Relaxed structures: P21/m ZrSe3(001) on Fm-3m MgO(100)

4 cells of ZrSe3(001) on 9 of MgO(100), with [120] along [011]; the film is strained by +1.1% and −4.4% in the plane and +1.6% along its normal. The learned potential PET-MAD placed the film on the substrate, for up to three pairs of terminations. DFT then relaxed up to 6 Å on each side of the interface, with the rest of the substrate held and the rest of the film rigid, and the same atoms of each slab alone.

The interface (81 Mg, 81 O, 72 Se and 24 Zr atoms), relaxed in r2SCAN+rVV10:
258
Lattice="-8.8772 0 0 -2.9591 -8.8772 0 0 0 60.48" pbc="T T F"
O -10.359 -7.398 7.547
O -7.4 -7.398 7.547
O -4.441 -7.398 7.547
O -7.4 -4.439 7.547
O -4.441 -4.439 7.547
O -1.482 -4.439 7.547
O -7.4 -1.48 7.547
O -4.441 -1.48 7.547
O -1.482 -1.48 7.547
Mg -8.88 -5.918 7.563
Mg -5.921 -5.918 7.563
Mg -2.962 -5.918 7.563
Mg -8.88 -2.959 7.563
Mg -5.921 -2.959 7.563
Mg -2.962 -2.959 7.563
Mg -5.921 0 7.563
Mg -2.962 0 7.563
Mg -0.003 0 7.563
Mg -10.359 -7.398 9.651
Mg -7.4 -7.398 9.651
Mg -4.441 -7.398 9.651
O -8.88 -5.919 9.67
O -5.921 -5.919 9.67
O -2.962 -5.919 9.67
Mg -7.4 -4.439 9.651
Mg -4.441 -4.439 9.651
Mg -1.482 -4.439 9.651
O -8.88 -2.96 9.67
O -5.921 -2.96 9.67
O -2.962 -2.96 9.67
Mg -7.4 -1.48 9.651
Mg -4.441 -1.48 9.651
Mg -1.482 -1.48 9.651
O -5.921 -0.001 9.67
O -2.962 -0.001 9.67
O -0.003 -0.001 9.67
Mg -8.879 -5.918 11.746
Mg -5.92 -5.918 11.746
Mg -2.961 -5.918 11.746
Mg -8.879 -2.959 11.746
Mg -5.92 -2.959 11.746
Mg -2.961 -2.959 11.746
Mg -5.92 0 11.746
Mg -2.961 0 11.746
Mg -0.002 0 11.746
O -10.358 -7.398 11.763
O -7.4 -7.398 11.763
O -4.44 -7.398 11.763
O -7.4 -4.439 11.763
O -4.44 -4.439 11.763
O -1.481 -4.439 11.763
O -7.4 -1.48 11.763
O -4.44 -1.48 11.763
O -1.481 -1.48 11.763
Mg -10.357 -7.398 13.846
Mg -7.398 -7.398 13.846
Mg -4.439 -7.398 13.846
O -8.877 -5.918 13.846
O -5.918 -5.918 13.846
O -2.959 -5.918 13.846
Mg -7.398 -4.439 13.846
Mg -4.439 -4.439 13.846
Mg -1.48 -4.439 13.846
O -8.877 -2.959 13.846
O -5.918 -2.959 13.846
O -2.959 -2.959 13.846
Mg -7.398 -1.48 13.846
Mg -4.439 -1.48 13.846
Mg -1.48 -1.48 13.846
O -5.918 0 13.846
O -2.959 0 13.846
O 0 0 13.846
O -10.357 -7.398 15.938
O -7.398 -7.398 15.938
O -4.439 -7.398 15.938
Mg -8.877 -5.918 15.938
Mg -5.918 -5.918 15.938
Mg -2.959 -5.918 15.938
O -7.398 -4.439 15.938
O -4.439 -4.439 15.938
O -1.48 -4.439 15.938
Mg -8.877 -2.959 15.938
Mg -5.918 -2.959 15.938
Mg -2.959 -2.959 15.938
O -7.398 -1.48 15.938
O -4.439 -1.48 15.938
O -1.48 -1.48 15.938
Mg -5.918 0 15.938
Mg -2.959 0 15.938
Mg 0 0 15.938
Mg -10.357 -7.398 18.03
Mg -7.398 -7.398 18.03
Mg -4.439 -7.398 18.03
O -8.877 -5.918 18.03
O -5.918 -5.918 18.03
O -2.959 -5.918 18.03
Mg -7.398 -4.439 18.03
Mg -4.439 -4.439 18.03
Mg -1.48 -4.439 18.03
O -8.877 -2.959 18.03
O -5.918 -2.959 18.03
O -2.959 -2.959 18.03
Mg -7.398 -1.48 18.03
Mg -4.439 -1.48 18.03
Mg -1.48 -1.48 18.03
O -5.918 0 18.03
O -2.959 0 18.03
O 0 0 18.03
O -10.357 -7.398 20.128
O -7.398 -7.398 20.129
O -4.44 -7.398 20.128
Mg -8.878 -5.918 20.13
Mg -5.919 -5.918 20.129
Mg -2.96 -5.918 20.129
O -7.399 -4.439 20.129
O -4.439 -4.439 20.129
O -1.48 -4.439 20.128
Mg -8.878 -2.959 20.129
Mg -5.919 -2.959 20.13
Mg -2.96 -2.959 20.13
O -7.398 -1.48 20.128
O -4.44 -1.479 20.129
O -1.48 -1.479 20.128
Mg -5.919 0 20.129
Mg -2.96 0 20.13
Mg -0.001 0 20.13
O -8.879 -8.876 22.225
O -2.96 -8.876 22.225
Mg -10.358 -7.397 22.233
Mg -7.399 -7.397 22.232
Mg -4.441 -7.398 22.231
O -8.879 -5.919 22.225
O -5.92 -5.917 22.225
O -2.961 -5.919 22.224
Mg -7.399 -4.439 22.233
Mg -4.44 -4.437 22.232
Mg -1.481 -4.439 22.23
O -8.879 -2.959 22.223
O -5.92 -2.961 22.225
O -2.96 -2.957 22.224
Mg -7.399 -1.48 22.231
Mg -4.441 -1.48 22.233
Mg -1.481 -1.479 22.233
O -2.961 -0.001 22.226
O -7.398 -7.398 24.345
O -4.444 -7.395 24.341
Mg -8.883 -5.915 24.319
Mg -5.919 -5.918 24.315
Mg -2.96 -5.918 24.311
O -7.402 -4.442 24.35
O -4.437 -4.436 24.345
O -1.484 -4.437 24.334
Mg -8.88 -2.959 24.31
Mg -5.922 -2.958 24.322
Mg -2.958 -2.96 24.315
O -7.4 -1.481 24.336
O -4.444 -1.481 24.346
Mg -5.922 -0.001 24.312
Mg -2.961 -0.001 24.318
Mg -0.001 0 24.314
O -10.359 -7.399 24.355
O -1.479 -1.476 24.351
Se -9.418 -5.519 27.501
Se -6.447 -3.273 27.501
Se -2.076 -2.929 27.534
Se -3.484 -1.047 27.539
Se -3.503 -7.719 27.554
Se -7.989 -7.383 27.602
Se -5.048 -5.162 27.556
Se -7.981 -0.702 27.567
Zr -10.194 -7.533 29.203
Zr -7.239 -5.31 29.187
Zr -4.272 -3.097 29.179
Zr -1.31 -0.881 29.195
Se -5.751 -7.534 30.174
Se -2.793 -5.313 30.17
Se -8.711 -3.097 30.169
Se -5.751 -0.88 30.173
Se -11.675 -8.645 31.204
Se -8.71 -6.418 31.2
Se -5.753 -4.202 31.189
Se -2.799 -1.989 31.193
Zr -7.231 -8.643 32.176
Zr -4.272 -6.424 32.176
Zr -10.19 -4.205 32.176
Zr -7.231 -1.986 32.176
Se -9.363 -8.746 33.812
Se -6.404 -6.527 33.812
Se -3.445 -4.308 33.812
Se -9.363 -2.088 33.812
Se -5.121 -8.505 33.862
Se -2.162 -6.286 33.862
Se -8.08 -4.066 33.862
Se -5.121 -1.847 33.862
Se -11.632 -8.686 37.1
Se -8.673 -6.467 37.1
Se -5.714 -4.247 37.1
Se -2.755 -2.028 37.1
Se -7.386 -8.443 37.163
Se -4.427 -6.223 37.163
Se -1.468 -4.004 37.163
Se -7.386 -1.785 37.163
Zr -9.527 -8.546 38.792
Zr -6.568 -6.327 38.792
Zr -3.608 -4.108 38.792
Zr -0.649 -1.889 38.792
Se -5.08 -8.547 39.782
Se -2.121 -6.327 39.782
Se -8.039 -4.108 39.782
Se -5.08 -1.889 39.782
Se -8.044 -7.438 40.802
Se -5.085 -5.218 40.802
Se -2.126 -2.999 40.802
Se -8.044 -0.78 40.802
Zr -3.598 -7.435 41.792
Zr -9.516 -5.216 41.792
Zr -6.557 -2.997 41.792
Zr -3.598 -0.777 41.792
Se -5.73 -7.538 43.427
Se -2.771 -5.319 43.427
Se -8.689 -3.099 43.427
Se -5.73 -0.88 43.427
Se -10.366 -7.297 43.477
Se -7.407 -5.077 43.477
Se -4.447 -2.858 43.477
Se -1.488 -0.639 43.477
Se -7.999 -7.478 46.715
Se -5.04 -5.258 46.715
Se -2.081 -3.039 46.715
Se -7.999 -0.82 46.715
Se -3.753 -7.234 46.779
Se -9.671 -5.015 46.779
Se -6.712 -2.796 46.779
Se -3.753 -0.576 46.779
Zr -5.894 -7.338 48.408
Zr -2.935 -5.119 48.408
Zr -8.853 -2.9 48.408
Zr -5.894 -0.68 48.408
Se -10.329 -7.339 49.409
Se -7.37 -5.12 49.409
Se -4.411 -2.9 49.409
Se -1.452 -0.681 49.409
Se -7.371 -8.45 50.405
Se -4.412 -6.23 50.405
Se -1.453 -4.011 50.405
Se -7.371 -1.792 50.405
Zr -2.932 -8.451 51.415
Zr -8.85 -6.231 51.415
Zr -5.891 -4.012 51.415
Zr -2.932 -1.793 51.415
Se -5.115 -8.624 53.067
Se -9.618 -8.275 53.063
Se -2.156 -6.405 53.067
Se -6.659 -6.056 53.063
Se -8.074 -4.186 53.067
Se -3.7 -3.837 53.063
Se -5.115 -1.966 53.067
Se -0.741 -1.617 53.063

The strained slab of P21/m ZrSe3(001) alone (72 Se and 24 Zr atoms), relaxed in r2SCAN+rVV10:
96
Lattice="-8.8772 0 0 -2.9591 -8.8772 0 0 0 40.32" pbc="T T F"
Se -3.544 -7.728 7.401
Se -8.004 -7.342 7.403
Se -9.462 -5.509 7.401
Se -5.045 -5.123 7.403
Se -6.503 -3.289 7.401
Se -2.085 -2.903 7.403
Se -3.544 -1.07 7.401
Se -8.004 -0.684 7.403
Zr -10.213 -7.534 9.052
Zr -7.254 -5.314 9.052
Zr -4.295 -3.095 9.052
Zr -1.335 -0.876 9.052
Se -5.773 -7.534 10.041
Se -2.814 -5.315 10.041
Se -8.732 -3.096 10.041
Se -5.773 -0.876 10.041
Se -11.693 -8.643 11.06
Se -8.734 -6.424 11.06
Se -5.775 -4.205 11.06
Se -2.816 -1.985 11.06
Zr -7.252 -8.643 12.044
Zr -4.293 -6.424 12.044
Zr -10.211 -4.205 12.044
Zr -7.252 -1.986 12.044
Se -9.384 -8.746 13.679
Se -5.143 -8.505 13.729
Se -6.425 -6.527 13.679
Se -2.183 -6.286 13.729
Se -3.466 -4.308 13.679
Se -8.102 -4.066 13.729
Se -9.384 -2.088 13.679
Se -5.143 -1.847 13.729
Se -11.653 -8.686 16.967
Se -7.407 -8.443 17.031
Se -8.694 -6.466 16.967
Se -4.448 -6.223 17.031
Se -5.735 -4.247 16.967
Se -1.489 -4.004 17.031
Se -2.776 -2.028 16.967
Se -7.407 -1.785 17.031
Zr -9.548 -8.546 18.66
Zr -6.589 -6.327 18.66
Zr -3.63 -4.108 18.66
Zr -0.671 -1.889 18.66
Se -5.101 -8.546 19.65
Se -2.142 -6.327 19.65
Se -8.06 -4.108 19.65
Se -5.101 -1.889 19.65
Se -8.065 -7.438 20.669
Se -5.106 -5.218 20.669
Se -2.147 -2.999 20.669
Se -8.065 -0.78 20.669
Zr -3.619 -7.435 21.66
Zr -9.537 -5.216 21.66
Zr -6.578 -2.996 21.66
Zr -3.619 -0.777 21.66
Se -5.751 -7.538 23.295
Se -10.387 -7.296 23.345
Se -2.792 -5.319 23.295
Se -7.428 -5.077 23.345
Se -8.71 -3.099 23.295
Se -4.469 -2.858 23.345
Se -5.751 -0.88 23.295
Se -1.51 -0.639 23.345
Se -8.02 -7.477 26.583
Se -3.774 -7.234 26.646
Se -5.061 -5.258 26.583
Se -9.692 -5.015 26.646
Se -2.102 -3.039 26.583
Se -6.733 -2.795 26.646
Se -8.02 -0.82 26.583
Se -3.774 -0.576 26.646
Zr -5.915 -7.338 28.276
Zr -2.956 -5.119 28.276
Zr -8.874 -2.899 28.276
Zr -5.915 -0.68 28.276
Se -10.35 -7.339 29.276
Se -7.391 -5.119 29.276
Se -4.432 -2.9 29.276
Se -1.473 -0.681 29.276
Se -7.392 -8.45 30.273
Se -4.433 -6.23 30.273
Se -1.474 -4.011 30.273
Se -7.392 -1.792 30.273
Zr -2.953 -8.45 31.282
Zr -8.872 -6.231 31.282
Zr -5.912 -4.012 31.282
Zr -2.953 -1.793 31.282
Se -5.136 -8.624 32.935
Se -9.639 -8.275 32.93
Se -2.177 -6.405 32.935
Se -6.68 -6.056 32.93
Se -8.095 -4.186 32.935
Se -3.721 -3.836 32.93
Se -5.136 -1.966 32.935
Se -0.762 -1.617 32.93
